Relaxed point defects in Mg2PbO4 (P4122)

Each is one defect in a periodic cell, named by the atoms that it adds and removes. Nearby atoms may have rearranged, and its site needn't be the most stable one. Unless it was free, the lattice is the bulk crystal's, which may come from another functional.

One O vacancy (Mg32O63Pb16, charge +2), loosely relaxed in r2SCAN:
111
Lattice="-12.4627 0 0 0 -12.4627 0 -6.2314 -6.2314 8.8258" pbc="T T T"
Mg -6.227 -11.017 0.003
O -1.596 -9.428 0.021
Mg -6.231 -4.842 0.022
Mg -0.012 -4.839 0.002
O -7.757 -3.274 0.015
O -4.733 -3.254 0
O -1.509 -3.27 0.019
O -7.729 -12.432 0.121
O -1.494 -12.434 0.117
O -7.76 -9.47 0.083
O -1.58 -6.263 0.102
O -7.744 -6.239 0.183
Mg -3.943 -7.816 0.568
Mg -10.907 -7.8 1.077
Mg -10.905 -1.574 1.114
Mg -4.663 -1.556 1.11
O -12.472 -10.966 2.083
O -6.279 -10.885 2.12
O -6.297 -4.775 2.125
O -12.5 -4.743 2.081
O -9.194 -13.983 2.223
O -2.959 -13.984 2.21
Mg -13.871 -12.471 2.204
Mg -7.658 -12.496 2.201
O -9.254 -10.994 2.206
O -2.965 -10.93 2.189
Pb -7.811 -9.458 2.245
Pb -13.839 -9.365 2.23
O -2.922 -7.763 2.221
O -9.129 -7.742 2.229
Mg -13.873 -6.238 2.209
Mg -7.849 -6.076 2.238
O -9.262 -4.661 2.197
O -2.977 -4.712 2.184
Pb -13.869 -3.119 2.224
Pb -7.637 -3.093 2.2
O -12.476 -13.976 2.32
O -6.243 -13.955 2.312
O -12.453 -7.744 2.321
Mg -10.939 -10.931 3.331
Mg -4.652 -10.866 3.311
Mg -4.676 -4.678 3.298
Mg -10.945 -4.649 3.301
O -13.956 -12.471 4.295
O -7.735 -12.465 4.297
O -7.713 -6.291 4.257
O -13.988 -6.249 4.296
O -13.977 -15.431 4.407
O -10.938 -15.422 4.41
O -7.753 -15.426 4.399
O -4.698 -15.433 4.403
Pb -15.568 -13.858 4.404
Mg -12.466 -13.876 4.415
Pb -9.341 -13.864 4.428
Mg -6.208 -13.863 4.395
O -13.999 -9.201 4.412
O -10.923 -9.198 4.416
O -7.706 -9.155 4.371
O -4.787 -9.137 4.394
Mg -12.486 -7.639 4.415
Pb -3.127 -7.633 4.405
O -10.954 -12.491 4.544
O -4.712 -12.457 4.502
Pb -9.387 -7.617 4.462
O -4.789 -6.285 4.495
O -10.975 -6.233 4.524
Mg -6.281 -7.642 4.654
Mg -14.028 -10.907 5.514
Mg -7.786 -10.912 5.532
Mg -14.03 -4.671 5.503
Mg -7.785 -4.664 5.508
O -12.438 -13.981 6.518
O -6.168 -13.959 6.466
O -12.457 -7.739 6.502
Pb -11.072 -15.611 6.572
Pb -4.8 -15.581 6.589
O -15.707 -13.991 6.605
Mg -11.06 -12.461 6.612
Mg -4.795 -12.46 6.599
O -15.728 -10.939 6.62
O -9.498 -10.914 6.617
Pb -11.091 -9.358 6.63
Pb -4.823 -9.355 6.642
O -15.744 -7.76 6.603
O -9.498 -7.761 6.624
O -6.226 -7.736 6.606
Mg -11.08 -6.236 6.644
Mg -4.819 -6.231 6.643
O -15.726 -4.731 6.614
O -9.497 -4.736 6.61
O -12.474 -17.194 6.743
O -6.213 -17.181 6.728
O -9.493 -14.004 6.668
O -12.464 -10.973 6.744
O -6.211 -10.96 6.732
Mg -7.704 -14.02 7.646
Mg -14.009 -14.013 7.731
Mg -14.029 -7.794 7.722
Mg -7.811 -7.797 7.78
O -17.187 -12.451 8.707
O -10.936 -12.422 8.701
O -17.198 -6.228 8.717
O -10.977 -6.205 8.732
Pb -15.596 -17.327 8.792
Pb -9.34 -17.317 8.815
Mg -6.23 -17.274 8.82
O -17.153 -15.736 8.802
O -10.921 -15.742 8.78
Pb -15.586 -11.049 8.809
Pb -9.343 -10.985 8.813
O -17.167 -9.505 8.819

One O vacancy (Mg32O63Pb16, charge +1, atomic moments summing to 0.8 μB), loosely relaxed in r2SCAN:
111
Lattice="-12.4627 0 0 0 -12.4627 0 -6.2314 -6.2314 8.8258" pbc="T T T"
Pb -9.326 -11.045 0.018
O -1.592 -9.434 0.025
Mg -6.245 -4.852 0.024
Mg -0.02 -4.837 0.004
O -7.764 -3.275 0.008
O -4.74 -3.261 0.007
O -1.52 -3.271 0.023
O -7.735 -12.452 0.12
O -1.486 -12.437 0.117
O -1.582 -6.26 0.107
O -7.757 -6.245 0.172
Mg -4 -7.828 0.604
Mg -10.919 -7.789 1.087
Mg -10.896 -1.56 1.106
Mg -4.673 -1.554 1.109
O -12.446 -10.967 2.088
O -6.199 -10.981 2.079
O -6.316 -4.774 2.121
O -12.507 -4.748 2.089
O -9.196 -13.951 2.227
O -2.96 -13.988 2.206
Mg -13.858 -12.471 2.205
Mg -7.644 -12.435 2.217
O -2.942 -10.942 2.189
O -9.13 -10.849 2.214
Pb -13.833 -9.372 2.232
Pb -7.54 -9.268 2.194
O -2.931 -7.773 2.222
O -9.248 -7.665 2.237
Mg -13.889 -6.242 2.214
Mg -7.874 -6.097 2.249
O -2.986 -4.712 2.188
O -9.264 -4.635 2.194
Pb -13.868 -3.118 2.229
Pb -7.648 -3.079 2.191
O -12.473 -13.979 2.314
O -6.246 -13.958 2.318
O -12.477 -7.74 2.324
Mg -10.858 -10.902 3.3
Mg -4.643 -10.891 3.3
Mg -10.941 -4.669 3.31
Mg -4.699 -4.691 3.297
O -13.956 -12.476 4.295
O -7.729 -12.473 4.32
O -14.007 -6.254 4.301
O -7.73 -6.285 4.27
O -13.977 -15.436 4.412
O -10.937 -15.424 4.407
O -7.754 -15.429 4.398
O -4.699 -15.441 4.4
Pb -15.568 -13.866 4.401
Mg -12.454 -13.869 4.403
Pb -9.335 -13.868 4.427
Mg -6.21 -13.869 4.398
O -14.018 -9.205 4.413
O -10.976 -9.215 4.429
O -4.797 -9.16 4.403
Pb -9.393 -7.666 4.422
Mg -12.494 -7.64 4.422
Pb -3.151 -7.645 4.401
O -10.938 -12.478 4.523
O -4.707 -12.469 4.509
O -7.758 -9.156 4.494
O -4.8 -6.294 4.499
O -10.976 -6.25 4.528
Mg -6.316 -7.653 4.664
Mg -14.028 -10.909 5.515
Mg -7.801 -10.9 5.535
Mg -14.041 -4.68 5.519
Mg -7.783 -4.675 5.502
O -12.432 -13.975 6.497
O -6.177 -13.967 6.47
O -12.469 -7.74 6.507
Pb -11.075 -15.619 6.571
Pb -4.805 -15.585 6.591
O -15.709 -13.986 6.597
Mg -11.059 -12.459 6.604
Mg -4.804 -12.467 6.599
O -15.733 -10.943 6.621
O -9.514 -10.928 6.632
Pb -11.102 -9.355 6.631
Pb -4.832 -9.356 6.64
O -15.747 -7.768 6.6
O -9.515 -7.769 6.621
O -6.211 -7.724 6.63
Mg -11.057 -6.25 6.621
O -15.737 -4.729 6.626
O -9.486 -4.73 6.611
O -6.213 -17.187 6.731
O -9.498 -14.004 6.663
O -12.47 -10.978 6.749
O -6.218 -10.966 6.74
Mg -4.801 -6.23 6.661
O -12.453 -4.755 6.715
Mg -14.007 -14.027 7.715
Mg -7.715 -14.023 7.655
Mg -14.042 -7.789 7.724
Mg -7.824 -7.798 7.766
O -17.202 -12.445 8.699
O -10.947 -12.43 8.703
O -17.167 -6.195 8.739
O -10.953 -6.227 8.705
Mg -18.679 -17.275 8.822
Mg -12.46 -17.291 8.813
Pb -9.337 -17.317 8.813
O -10.922 -15.754 8.771
O -17.177 -15.719 8.798
O -13.976 -15.74 8.781
Pb -15.591 -11.055 8.815
Pb -9.356 -10.998 8.819
O -17.171 -9.502 8.819

One Mg vacancy (Mg31O64Pb16, charge -2), loosely relaxed in r2SCAN:
111
Lattice="-12.4627 0 0 0 -12.4627 0 -6.2314 -6.2314 8.8258" pbc="T T T"
Pb -9.459 -11.077 0.04
O -7.744 -9.515 0.019
Pb -3.121 -4.818 0.012
Mg 0 -4.797 -0.001
O -7.749 -3.252 0.004
O -1.524 -3.278 0.014
O -7.742 -12.424 0.126
O -7.738 -6.215 0.107
O -1.503 -6.185 0.108
O -1.659 -0.166 0.178
Mg -4.624 -7.828 1.091
Mg -10.872 -7.744 1.115
Mg -10.909 -1.578 1.108
Mg -4.639 -1.519 1.093
O -6.24 -10.962 2.107
Pb -13.776 -9.383 2.104
O -12.485 -4.716 2.098
O -6.247 -4.722 2.099
O -9.202 -13.991 2.225
Mg -7.642 -12.452 2.198
Mg -13.826 -12.444 2.172
O -9.188 -10.941 2.242
O -2.951 -10.935 2.18
Pb -7.629 -9.351 2.18
O -2.936 -7.751 2.205
O -9.181 -7.729 2.224
Mg -13.874 -6.239 2.207
Mg -7.633 -6.237 2.198
O -9.201 -4.698 2.192
O -2.981 -4.71 2.205
Pb -13.885 -3.107 2.222
Pb -7.627 -3.1 2.195
O -12.465 -13.994 2.342
O -6.237 -13.959 2.309
O -2.992 -14.028 2.267
O -12.486 -10.975 2.348
O -12.45 -7.706 2.309
O -6.228 -7.74 2.294
Mg -4.636 -10.912 3.282
Mg -10.914 -4.662 3.316
Mg -10.868 -10.89 3.364
Mg -4.68 -4.664 3.358
O -13.991 -12.518 4.323
O -7.74 -12.478 4.305
O -7.733 -6.254 4.275
O -13.96 -6.234 4.301
O -13.981 -15.457 4.42
O -10.943 -15.431 4.435
O -7.77 -15.414 4.38
O -4.728 -15.421 4.45
Pb -15.603 -13.897 4.449
Mg -12.481 -13.884 4.425
Pb -9.354 -13.865 4.411
Mg -6.223 -13.878 4.42
O -13.968 -9.189 4.371
O -10.925 -9.181 4.442
O -7.752 -9.201 4.386
O -4.714 -9.224 4.403
Mg -6.215 -7.653 4.395
Pb -3.093 -7.664 4.371
Mg -12.472 -7.645 4.399
Pb -9.338 -7.633 4.41
O -10.961 -12.488 4.547
O -4.735 -12.468 4.521
O -4.705 -6.287 4.499
O -10.955 -6.248 4.516
Mg -14.015 -10.896 5.464
Mg -7.78 -10.894 5.508
Mg -14.061 -4.681 5.543
Mg -7.826 -4.659 5.461
O -12.467 -13.971 6.524
O -6.247 -13.936 6.509
O -6.23 -7.763 6.477
O -12.457 -7.728 6.511
O -6.21 -4.742 6.483
Pb -11.068 -15.583 6.642
O -15.759 -13.984 6.617
O -9.516 -13.962 6.596
Mg -11.062 -12.467 6.624
Mg -4.821 -12.471 6.615
O -15.714 -10.94 6.618
O -9.493 -10.927 6.631
Pb -11.069 -9.334 6.628
Pb -4.812 -9.339 6.601
O -15.702 -7.799 6.553
O -9.495 -7.761 6.597
Mg -11.054 -6.219 6.623
O -15.747 -4.7 6.647
O -9.506 -4.707 6.585
O -12.457 -17.193 6.717
Pb -4.925 -15.612 6.713
O -12.449 -10.954 6.725
O -6.21 -10.949 6.728
Mg -4.872 -6.214 6.65
Mg -14.069 -14.056 7.731
Mg -7.824 -13.972 7.705
Mg -14.055 -7.751 7.728
Mg -7.786 -7.81 7.712
O -17.033 -6.396 8.643
O -17.192 -12.416 8.715
O -10.957 -12.447 8.716
O -10.951 -6.189 8.696
Mg -12.464 -17.285 8.824
Pb -9.229 -17.306 8.789
O -10.95 -15.749 8.802
O -16.989 -15.574 8.821
O -7.938 -15.57 8.825
Mg -12.462 -11.052 8.825
Pb -15.573 -11.048 8.81
O -17.17 -9.51 8.809
O -10.944 -9.484 8.82

One Mg vacancy (Mg31O64Pb16, charge -1, atomic moments summing to 0.9 μB), loosely relaxed in r2SCAN:
111
Lattice="-12.4627 0 0 0 -12.4627 0 -6.2314 -6.2314 8.8258" pbc="T T T"
Pb -9.429 -11.032 0.03
O -7.734 -9.502 0.021
O -10.776 -9.357 0.003
Pb -3.12 -4.822 0.011
Mg -0.001 -4.806 -0.001
O -7.752 -3.252 0.006
O -1.523 -3.277 0.016
O -7.757 -12.42 0.12
O -7.736 -6.214 0.108
O -1.505 -6.192 0.112
O -1.647 -0.163 0.173
Mg -4.634 -7.815 1.091
Mg -10.87 -7.741 1.118
Mg -10.905 -1.607 1.131
Mg -4.651 -1.532 1.09
O -6.239 -10.963 2.103
Pb -13.79 -9.369 2.104
O -12.482 -4.72 2.098
O -6.248 -4.721 2.099
O -9.201 -13.989 2.225
O -2.984 -14.008 2.247
Mg -13.836 -12.452 2.191
Mg -7.643 -12.454 2.203
O -9.19 -10.942 2.226
O -2.939 -10.937 2.172
Pb -7.618 -9.343 2.187
O -9.179 -7.736 2.225
O -2.941 -7.75 2.208
Mg -13.875 -6.232 2.207
Mg -7.635 -6.236 2.198
O -9.201 -4.698 2.193
O -2.981 -4.707 2.206
Pb -13.881 -3.115 2.221
Pb -7.63 -3.103 2.201
O -12.472 -13.991 2.338
O -6.239 -13.96 2.308
O -12.48 -10.983 2.32
O -12.456 -7.713 2.31
O -6.224 -7.734 2.303
Mg -4.636 -10.911 3.282
Mg -10.911 -4.664 3.314
Mg -4.68 -4.664 3.346
Mg -10.855 -10.893 3.367
O -13.986 -12.508 4.313
O -7.742 -12.477 4.303
O -7.736 -6.255 4.278
O -13.967 -6.242 4.305
O -13.987 -15.454 4.414
O -10.944 -15.433 4.433
O -7.767 -15.417 4.385
Pb -15.591 -13.896 4.446
Mg -12.478 -13.884 4.424
Pb -9.352 -13.869 4.415
Mg -6.229 -13.876 4.416
O -13.97 -9.196 4.365
O -10.929 -9.185 4.436
O -7.75 -9.203 4.39
O -4.708 -9.218 4.407
Mg -6.22 -7.65 4.398
Pb -3.102 -7.664 4.376
Mg -12.466 -7.645 4.403
Pb -9.343 -7.637 4.408
O -4.728 -15.427 4.457
O -10.96 -12.489 4.543
O -4.729 -12.474 4.517
O -4.709 -6.276 4.51
O -10.954 -6.247 4.517
Mg -14.015 -10.899 5.477
Mg -7.785 -10.898 5.51
Mg -14.058 -4.68 5.542
Mg -7.842 -4.662 5.455
O -12.469 -13.967 6.517
O -6.24 -13.945 6.508
O -6.224 -7.757 6.484
O -12.458 -7.729 6.51
O -6.213 -4.752 6.5
Pb -11.078 -15.576 6.636
O -15.754 -13.98 6.613
O -9.516 -13.969 6.598
Mg -11.061 -12.468 6.623
Mg -4.82 -12.464 6.615
O -15.715 -10.933 6.618
O -9.495 -10.928 6.631
Pb -11.067 -9.333 6.622
Pb -4.82 -9.35 6.601
O -15.714 -7.775 6.578
O -9.496 -7.76 6.595
Mg -11.053 -6.223 6.62
Mg -4.859 -6.22 6.635
O -9.506 -4.709 6.597
O -12.457 -17.196 6.722
Pb -4.902 -15.599 6.717
O -12.448 -10.953 6.726
O -6.215 -10.953 6.727
O -15.755 -4.707 6.653
Mg -14.06 -14.044 7.728
Mg -7.824 -13.972 7.702
Mg -14.043 -7.76 7.73
Mg -7.793 -7.837 7.693
O -17.191 -12.42 8.712
O -10.958 -12.445 8.714
O -17.047 -6.39 8.653
O -10.941 -6.191 8.702
Mg -12.462 -17.278 8.825
Pb -9.261 -17.279 8.792
O -10.953 -15.739 8.803
O -7.919 -15.59 8.816
Pb -15.572 -11.055 8.813
Mg -12.463 -11.051 8.825
O -17.17 -9.508 8.806
O -10.943 -9.486 8.816

One Pb vacancy (Mg32O64Pb15, charge -4), loosely relaxed in r2SCAN:
111
Lattice="-12.4627 0 0 0 -12.4627 0 -6.2314 -6.2314 8.8258" pbc="T T T"
O -1.586 -9.467 0.03
Pb -9.347 -4.823 0
Mg -6.235 -4.801 0.006
O -7.752 -3.291 0.001
O -1.517 -3.247 0.011
Mg -12.279 -11.106 0.058
O -11.162 -9.376 0.056
O -7.724 -6.19 0.108
O -1.501 -6.204 0.108
O -1.528 -12.424 0.151
O -7.537 -0.189 0.177
Mg -10.942 -7.778 1.096
Mg -4.739 -7.816 1.113
Mg -10.885 -1.521 1.078
Mg -4.754 -1.498 1.087
Pb -7.789 -9.419 2.02
Mg -7.731 -12.426 2.098
O -6.252 -10.956 2.079
O -12.484 -4.716 2.102
O -6.233 -4.725 2.105
O -2.997 -13.983 2.209
Mg -13.894 -12.451 2.215
O -12.505 -10.964 2.16
O -2.983 -10.932 2.222
Pb -13.874 -9.345 2.183
O -9.259 -7.68 2.201
O -2.989 -7.737 2.202
Mg -13.89 -6.219 2.215
Mg -7.642 -6.25 2.206
O -9.198 -4.7 2.197
O -2.972 -4.699 2.195
Pb -13.878 -3.092 2.213
Pb -7.626 -3.1 2.202
O -12.483 -13.967 2.342
O -9.225 -14.034 2.253
O -6.316 -7.779 2.297
O -12.509 -7.707 2.334
O -6.229 -14.001 2.399
O -9.139 -10.965 2.444
Mg -10.865 -10.895 3.279
Mg -4.721 -10.905 3.282
Mg -10.888 -4.663 3.321
Mg -4.668 -4.647 3.379
O -13.987 -12.491 4.311
O -13.965 -6.244 4.292
O -7.736 -6.231 4.293
O -7.767 -15.461 4.407
O -13.964 -15.427 4.398
O -10.941 -15.426 4.434
O -4.702 -15.409 4.449
Mg -12.463 -13.87 4.415
Pb -9.331 -13.861 4.422
Pb -3.146 -13.895 4.431
O -7.7 -12.535 4.369
O -13.985 -9.195 4.388
O -10.963 -9.193 4.424
O -7.761 -9.177 4.373
O -4.696 -9.231 4.413
Pb -9.316 -7.662 4.389
Mg -6.249 -7.699 4.352
Mg -12.463 -7.638 4.405
Pb -3.134 -7.631 4.4
Mg -6.214 -13.931 4.469
O -10.962 -12.475 4.529
O -4.726 -12.465 4.528
O -10.939 -6.26 4.51
O -4.763 -6.304 4.452
Mg -7.796 -10.878 5.443
Mg -14.038 -10.896 5.501
Mg -14.063 -4.667 5.545
Mg -7.743 -4.672 5.539
O -6.236 -7.768 6.419
O -15.788 -4.734 6.383
O -6.149 -14.01 6.524
O -12.419 -13.939 6.486
O -12.444 -7.735 6.477
Pb -11.053 -15.576 6.639
O -9.475 -13.968 6.619
O -15.668 -13.914 6.619
Mg -11.038 -12.451 6.607
Mg -4.823 -12.482 6.616
O -15.729 -10.93 6.627
O -9.492 -10.928 6.628
Pb -11.051 -9.324 6.61
Pb -4.84 -9.331 6.617
O -15.703 -7.805 6.567
O -9.468 -7.752 6.611
Mg -11.034 -6.218 6.607
O -9.481 -4.699 6.6
O -6.214 -17.189 6.745
O -6.232 -10.958 6.719
O -12.444 -10.948 6.722
Mg -17.197 -6.196 6.725
O -12.423 -4.733 6.666
Pb -17.142 -15.653 6.805
Mg -13.985 -14.009 7.725
Mg -7.726 -14.047 7.708
Mg -14.043 -7.751 7.741
Mg -7.709 -7.728 7.734
O -17.39 -6.422 8.644
O -17.203 -12.42 8.714
O -10.963 -12.434 8.714
O -10.936 -6.193 8.671
Mg -12.645 -17.336 8.766
Pb -9.348 -17.277 8.822
O -10.877 -15.699 8.793
O -13.76 -15.604 8.769
Pb -9.348 -11.045 8.824
Mg -6.229 -11.033 8.818
O -17.174 -9.524 8.82
O -10.946 -9.479 8.811

One Pb vacancy (Mg32O64Pb15, charge -3, atomic moments summing to 0.8 μB), loosely relaxed in r2SCAN:
111
Lattice="-12.4627 0 0 0 -12.4627 0 -6.2314 -6.2314 8.8258" pbc="T T T"
Mg -12.299 -11.04 0.045
O -1.578 -9.493 0.026
O -11.146 -9.369 0.044
Pb -9.346 -4.825 -0.001
Mg -6.232 -4.803 0.009
O -7.754 -3.271 0.01
O -1.524 -3.257 0.009
O -1.488 -12.441 0.131
O -7.725 -6.182 0.113
O -1.495 -6.215 0.107
O -7.63 -0.139 0.158
Mg -10.937 -7.774 1.094
Mg -4.745 -7.826 1.108
Mg -10.866 -1.555 1.111
Mg -4.705 -1.531 1.102
Pb -7.803 -9.419 2.021
O -12.499 -10.966 2.144
O -6.259 -10.966 2.071
O -12.48 -4.719 2.097
O -6.234 -4.723 2.109
O -2.976 -13.984 2.208
Mg -13.88 -12.458 2.213
Mg -7.736 -12.408 2.162
O -2.976 -10.949 2.207
Pb -13.87 -9.344 2.184
O -9.259 -7.676 2.211
O -2.993 -7.75 2.196
Mg -13.885 -6.226 2.212
Mg -7.642 -6.25 2.21
O -9.196 -4.692 2.197
O -2.967 -4.703 2.195
Pb -13.869 -3.099 2.21
Pb -7.624 -3.102 2.22
O -12.469 -13.969 2.323
O -9.209 -14.024 2.254
O -6.247 -13.971 2.345
O -6.319 -7.785 2.305
O -12.505 -7.713 2.334
O -9.147 -10.961 2.437
Mg -10.868 -10.891 3.286
Mg -4.719 -10.908 3.272
Mg -10.891 -4.669 3.322
Mg -4.661 -4.651 3.375
O -13.977 -12.491 4.303
O -13.967 -6.244 4.292
O -7.74 -6.232 4.304
O -7.76 -15.457 4.415
O -13.958 -15.424 4.389
O -10.931 -15.43 4.433
O -4.7 -15.403 4.435
Mg -12.456 -13.874 4.411
Pb -9.33 -13.859 4.43
Pb -3.136 -13.889 4.433
O -7.696 -12.533 4.362
O -13.995 -9.202 4.389
O -10.969 -9.19 4.431
O -7.764 -9.17 4.385
O -4.704 -9.225 4.407
Pb -9.328 -7.654 4.392
Mg -6.256 -7.692 4.366
Mg -12.471 -7.642 4.408
Pb -3.13 -7.628 4.389
Mg -6.208 -13.924 4.455
O -10.959 -12.478 4.529
O -4.723 -12.465 4.518
O -10.951 -6.259 4.518
O -4.766 -6.305 4.459
Mg -7.803 -10.881 5.447
Mg -14.037 -10.904 5.501
Mg -14.061 -4.661 5.539
Mg -7.744 -4.677 5.552
O -15.782 -4.729 6.391
O -6.147 -14.016 6.516
O -12.422 -13.944 6.485
O -12.458 -7.737 6.495
O -6.216 -7.738 6.476
Pb -11.061 -15.576 6.639
O -9.473 -13.982 6.623
O -15.668 -13.907 6.612
Mg -11.043 -12.457 6.61
Mg -4.823 -12.482 6.612
O -15.731 -10.922 6.627
O -9.497 -10.932 6.628
Pb -11.061 -9.33 6.611
Pb -4.842 -9.334 6.602
O -15.718 -7.795 6.566
O -9.489 -7.753 6.615
Mg -11.049 -6.226 6.609
O -9.488 -4.715 6.617
O -12.448 -10.95 6.727
O -6.231 -10.954 6.715
Mg -4.728 -6.176 6.659
O -12.43 -4.735 6.681
O -6.204 -17.196 6.755
Pb -17.122 -15.648 6.799
Mg -7.722 -14.056 7.712
Mg -13.989 -14.004 7.727
Mg -14.06 -7.786 7.709
Mg -7.759 -7.762 7.719
O -17.201 -12.412 8.71
O -10.969 -12.445 8.715
O -17.294 -6.368 8.663
O -10.974 -6.208 8.691
Mg -12.626 -17.27 8.779
Pb -9.347 -17.298 8.825
O -10.885 -15.727 8.797
O -13.778 -15.597 8.779
Pb -9.347 -11.07 8.824
Mg -6.232 -11.034 8.814
O -17.172 -9.503 8.811
O -10.938 -9.49 8.812

One interstitial O atom (Mg32O65Pb16, charge -2), loosely relaxed in r2SCAN:
113
Lattice="-12.4627 0 0 0 -12.4627 0 -6.2314 -6.2314 8.8258" pbc="T T T"
Pb -3.138 -4.885 0.002
Pb -9.365 -4.84 0.025
Mg -6.252 -4.795 0.021
O -4.719 -3.27 0.006
O -1.538 -3.32 0.022
O -7.785 -3.206 0.012
O -7.787 -12.307 0.114
Pb -9.49 -10.985 0.065
Mg -6.183 -11.025 0.065
O -6.522 -9.019 0.126
O -1.513 -6.256 0.111
O -1.488 -0.109 0.127
O -7.737 -6.161 0.168
O -8.984 -8.93 0.26
Mg -10.734 -7.936 1.007
Mg -4.917 -7.913 0.987
Mg -10.926 -1.585 1.116
Mg -4.685 -1.568 1.117
Pb -7.633 -9.183 2.021
O -12.493 -11.022 2.115
O -6.277 -10.917 2.136
Pb -13.866 -9.376 2.148
O -12.486 -4.756 2.103
O -6.266 -4.657 2.115
O -2.99 -14.027 2.235
O -9.233 -13.945 2.222
Mg -13.895 -12.493 2.242
Mg -7.689 -12.364 2.242
O -2.957 -11.004 2.183
O -9.224 -10.914 2.241
O -2.988 -7.791 2.193
Mg -13.856 -6.288 2.193
O -2.989 -4.751 2.198
O -9.221 -4.631 2.223
Pb -13.896 -3.163 2.219
Pb -7.665 -3.053 2.194
O -12.502 -14.015 2.33
O -6.278 -13.909 2.303
O -12.44 -7.791 2.28
Mg -7.658 -6.15 2.304
O -9.228 -7.555 2.36
O -6.241 -7.601 2.45
Mg -10.918 -10.894 3.328
Mg -4.674 -10.907 3.288
Mg -10.915 -4.693 3.348
Mg -4.693 -4.697 3.325
O -13.984 -12.511 4.312
O -7.765 -12.476 4.315
O -13.967 -6.272 4.295
O -14.006 -15.479 4.404
O -7.769 -15.408 4.396
O -4.747 -15.444 4.419
Mg -12.476 -13.91 4.421
Pb -9.378 -13.87 4.43
Mg -6.259 -13.86 4.412
Pb -3.136 -13.896 4.438
O -13.989 -9.227 4.38
O -7.769 -9.182 4.365
O -4.707 -9.228 4.431
Mg -12.462 -7.682 4.392
Pb -3.127 -7.67 4.365
Mg -6.259 -7.647 4.443
O -7.739 -6.215 4.377
O -10.955 -15.444 4.462
O -10.989 -12.479 4.516
O -4.742 -12.482 4.515
O -10.97 -9.212 4.461
Pb -9.337 -7.638 4.46
O -4.708 -6.261 4.548
O -10.995 -6.268 4.553
Mg -14.038 -10.918 5.508
Mg -7.806 -10.872 5.476
Mg -14.044 -4.703 5.541
Mg -7.831 -4.646 5.514
O -6.262 -13.97 6.495
O -12.482 -13.942 6.462
O -6.21 -7.776 6.522
O -12.478 -7.723 6.53
Pb -4.89 -15.604 6.632
O -15.759 -13.999 6.587
O -9.505 -13.94 6.595
Mg -4.838 -12.484 6.619
Mg -11.09 -12.45 6.6
O -15.729 -10.958 6.64
O -9.51 -10.925 6.634
Pb -4.808 -9.371 6.615
Pb -11.087 -9.336 6.642
O -15.725 -7.768 6.589
Mg -11.083 -6.211 6.608
Mg -4.803 -6.25 6.612
O -9.524 -4.758 6.581
Pb -11.099 -15.541 6.71
O -6.23 -10.963 6.725
O -12.476 -10.945 6.743
O -9.506 -7.771 6.65
O -6.247 -4.801 6.672
O -15.742 -4.708 6.656
O -12.468 -17.181 6.77
Mg -7.83 -14.092 7.747
Mg -7.789 -7.88 7.713
Mg -14.061 -7.713 7.744
Mg -13.99 -14.103 7.872
O -10.409 -15.659 8.735
O -17.193 -12.473 8.708
O -11.01 -12.449 8.697
O -17.207 -6.269 8.707
O -10.974 -6.223 8.726
Pb -9.269 -17.392 8.764
Mg -6.283 -17.383 8.794
O -17.533 -15.831 8.758
O -7.696 -15.824 8.803
Mg -6.24 -11.092 8.825
O -17.188 -9.515 8.82
